Relaxed crystal structures

Ba2CoGe2O7 (P-421m), relaxed in r2SCAN:
{"group": "P-42_1m", "cell": {"a": 8.386, "c": 5.563}, "sites": [["Ba", "4e", 0.1654, 0.6654, 0.4922], ["Co", "2a", 0, 0, 0], ["Ge", "4e", 0.3591, 0.8591, 0.0381], ["O", "2c", 0, 0.5, 0.8418], ["O", "4e", 0.3619, 0.8619, 0.7281], ["O", "8f", 0.0797, 0.1836, 0.8143]]}

Ba2MnSi2O7 (P-421m), relaxed in r2SCAN:
{"group": "P-42_1m", "cell": {"a": 8.342, "c": 5.383}, "sites": [["Ba", "4e", 0.1656, 0.6656, 0.4903], ["Mn", "2a", 0, 0, 0], ["Si", "4e", 0.3651, 0.8651, 0.0454], ["O", "2c", 0, 0.5, 0.8607], ["O", "4e", 0.3606, 0.8606, 0.7477], ["O", "8f", 0.077, 0.2001, 0.8178]]}

Ba2CaSi2O7 (P-421m), relaxed in r2SCAN:
{"group": "P-42_1m", "cell": {"a": 8.574, "c": 5.39}, "sites": [["Ba", "4e", 0.1651, 0.6651, 0.4901], ["Ca", "2a", 0, 0, 0], ["Si", "4e", 0.3673, 0.8673, 0.0656], ["O", "2c", 0, 0.5, 0.8528], ["O", "4e", 0.3565, 0.8565, 0.7681], ["O", "8f", 0.0742, 0.2094, 0.7933]]}

Ba2CaZr2O7 (Cmc21), relaxed in r2SCAN:
{"group": "Cmc2_1", "cell": {"a": 21.838, "b": 5.779, "c": 5.829}, "sites": [["Ca", "4a", 0, 0.259, 0.79], ["Ba", "8b", 0.187, 0.2533, 0.7269], ["Zr", "8b", 0.0914, 0.2502, 0.2479], ["O", "4a", 0, 0.3392, 0.2066], ["O", "8b", 0.188, 0.2102, 0.2477], ["O", "8b", 0.1013, 0.5459, 0.4487], ["O", "8b", 0.0765, 0.9515, 0.0436]]}

Ba2SrZr2O7 (Cmc21), relaxed in r2SCAN:
{"group": "Cmc2_1", "cell": {"a": 21.768, "b": 5.894, "c": 5.881}, "sites": [["Sr", "4a", 0, 0.2531, 0.77], ["Ba", "8b", 0.1865, 0.2478, 0.741], ["Zr", "8b", 0.0946, 0.2507, 0.2497], ["O", "4a", 0, 0.3103, 0.2331], ["O", "8b", 0.191, 0.2145, 0.2493], ["O", "8b", 0.1019, 0.5231, 0.4742], ["O", "8b", 0.0834, 0.9769, 0.0211]]}

Ba2Al2ZrO7 (C2/c), relaxed in r2SCAN:
{"group": "C2/c", "cell": {"a": 9.968, "b": 5.599, "c": 12.869, "beta": 105.79}, "sites": [["Ba", "8f", 0.1415, 0.7062, 0.1643], ["Zr", "4c", 0.25, 0.25, 0], ["Al", "8f", 0.9651, 0.2207, 0.1256], ["O", "8f", 0.1313, 0.1622, 0.1077], ["O", "8f", 0.8818, 0.9458, 0.131], ["O", "8f", 0.8695, 0.4387, 0.0391], ["O", "4e", 0, 0.3719, 0.25]]}

Ba2Al2ThO7 (C2/c), relaxed in r2SCAN:
{"group": "C2/c", "cell": {"a": 10.326, "b": 5.734, "c": 13.259, "beta": 106.71}, "sites": [["Ba", "8f", 0.1427, 0.7117, 0.1698], ["Th", "4c", 0.25, 0.25, 0], ["Al", "8f", 0.9729, 0.2245, 0.1326], ["O", "8f", 0.1391, 0.1634, 0.1261], ["O", "8f", 0.8935, 0.9551, 0.1386], ["O", "8f", 0.8802, 0.4159, 0.0357], ["O", "4e", 0, 0.3895, 0.25]]}

Ba2SrZr2O7 (Cc), relaxed in r2SCAN:
{"group": "Cc", "cell": {"a": 21.414, "b": 5.939, "c": 5.914, "beta": 90.45}, "sites": [["Ba", "4a", 0, 0.2481, 0.757], ["Sr", "4a", 0.1856, 0.2308, 0.7374], ["Ba", "4a", 0.8117, 0.2463, 0.7518], ["Zr", "4a", 0.1002, 0.2507, 0.2532], ["Zr", "4a", 0.9013, 0.2508, 0.2542], ["O", "4a", 0.0011, 0.2795, 0.2569], ["O", "4a", 0.195, 0.1922, 0.2807], ["O", "4a", 0.8034, 0.228, 0.2527], ["O", "4a", 0.1095, 0.5203, 0.4869], ["O", "4a", 0.0924, 0.9824, 0.0258], ["O", "4a", 0.8987, 0.4986, 0.5055], ["O", "4a", 0.9079, 1.0022, 0.0021]]}

Ba2CaZr2O7 (Cc), relaxed in r2SCAN:
{"group": "Cc", "cell": {"a": 20.935, "b": 5.905, "c": 5.927, "beta": 91.66}, "sites": [["Ba", "4a", 0, 0.2471, 0.76], ["Ca", "4a", 0.187, 0.2237, 0.7113], ["Ba", "4a", 0.8083, 0.2466, 0.7382], ["Zr", "4a", 0.104, 0.2482, 0.2517], ["Zr", "4a", 0.9, 0.2509, 0.2487], ["O", "4a", 0.0032, 0.2893, 0.2567], ["O", "4a", 0.1962, 0.1507, 0.3208], ["O", "4a", 0.8002, 0.2209, 0.2434], ["O", "4a", 0.1213, 0.5385, 0.4762], ["O", "4a", 0.0914, 0.9645, 0.0511], ["O", "4a", 0.8964, 0.4986, 0.4997], ["O", "4a", 0.9083, 0.0033, -0.0038]]}

Ba2SrZr2O7 (C2/m), relaxed in r2SCAN:
{"group": "C2/m", "cell": {"a": 21.877, "b": 4.184, "c": 8.368, "beta": 100.91}, "sites": [["Ba", "2a", 0, 0, 0], ["Ba", "2c", 0, 0, 0.5], ["Sr", "4i", 0.1861, 0, 0.0889], ["Ba", "4i", 0.1874, 0, 0.5958], ["Zr", "4i", 0.5986, 0, 0.2968], ["Zr", "4i", 0.6001, 0, 0.8021], ["O", "4i", 0.499, 0, 0.2535], ["O", "4i", 0.6947, 0, 0.3345], ["O", "4i", 0.6978, 0, 0.8587], ["O", "4i", 0.0973, 0, 0.2944], ["O", "4i", 0.1002, 0, 0.8049], ["O", "4i", 0.5964, 0, 0.0475], ["O", "4i", 0.6, 0, 0.55]]}
